Relaxed crystal structures

BaYCuFeO5 (P4mm), relaxed in r2SCAN:
{"group": "P4mm", "cell": {"a": 3.857, "c": 7.733}, "sites": [["Ba", "1a", 0, 0, 0], ["Y", "1a", 0, 0, 0.4706], ["Cu", "1b", 0.5, 0.5, 0.2604], ["Fe", "1b", 0.5, 0.5, 0.7137], ["O", "1b", 0.5, 0.5, 0.9522], ["O", "2c", 0.5, 0, 0.2835], ["O", "2c", 0.5, 0, 0.6496]]}

CuNiGe2O6 (P-1), relaxed in r2SCAN:
{"group": "P-1", "cell": {"a": 4.988, "b": 5.036, "c": 5.252, "alpha": 88.98, "beta": 106.42, "gamma": 120.13}, "sites": [["Cu", "1a", 0, 0, 0], ["Ni", "1h", 0.5, 0.5, 0.5], ["Ge", "2i", 0.1691, 0.8266, 0.5184], ["O", "2i", 0.0788, 0.4695, 0.3044], ["O", "2i", 0.2095, 0.167, 0.7173], ["O", "2i", 0.3991, 0.1012, 0.3007]]}

CaLaCuFeO6 (Pc), relaxed in r2SCAN:
{"group": "Pc", "cell": {"a": 5.393, "b": 5.397, "c": 9.326, "beta": 125.21}, "sites": [["Ca", "2a", 0, 0.2112, 0], ["La", "2a", 0.4892, 0.2729, 0.5003], ["Cu", "2a", 0.7419, 0.2523, 0.2494], ["Fe", "2a", 0.2432, 0.2506, 0.7508], ["O", "2a", 0.0586, 0.0215, 0.2806], ["O", "2a", 0.4109, 0.4729, 0.2127], ["O", "2a", 0.482, 0.0341, 0.7205], ["O", "2a", 0.5547, 0.2581, -0.0081], ["O", "2a", 0.9438, 0.2375, 0.508], ["O", "2a", 1.0038, 0.4571, 0.7873]]}

Cu3Mo2O9 (P21/m), relaxed in r2SCAN:
{"group": "P2_1/m", "cell": {"a": 7.75, "b": 6.798, "c": 8.611, "beta": 119.24}, "sites": [["Cu", "2a", 0, 0, 0], ["Cu", "2e", 0.3151, 0.75, 0.242], ["Cu", "2e", 0.8696, 0.25, 0.2124], ["Mo", "2e", 0.4311, 0.25, 0.2774], ["Mo", "2e", 0.8439, 0.75, 0.3072], ["O", "2e", 0.1023, 0.75, -0.0013], ["O", "2e", 0.5985, 0.25, 0.5053], ["O", "2e", 0.0233, 0.75, 0.5338], ["O", "2e", 0.5603, 0.25, 0.1618], ["O", "2e", 0.6102, 0.75, 0.2893], ["O", "4f", 0.2715, 0.0362, 0.2169], ["O", "4f", 0.8757, 0.9621, 0.2003]]}

BaCuTe2O7 (Ama2), relaxed in r2SCAN:
{"group": "Ama2", "cell": {"a": 5.492, "b": 15.6, "c": 7.226}, "sites": [["Ba", "4b", 0.25, 0.2094, 0], ["Cu", "4b", 0.25, 0.1317, 0.4908], ["Te", "4b", 0.25, 0.4224, 0.7407], ["Te", "4b", 0.25, 0.4289, 0.2448], ["O", "4a", 0, 0, 0.1331], ["O", "4b", 0.25, 0.3665, 0.4991], ["O", "4b", 0.25, 0.4811, 0.9738], ["O", "8c", 0.0023, 0.3435, 0.8109], ["O", "8c", 0.0073, 0.1449, 0.6879]]}
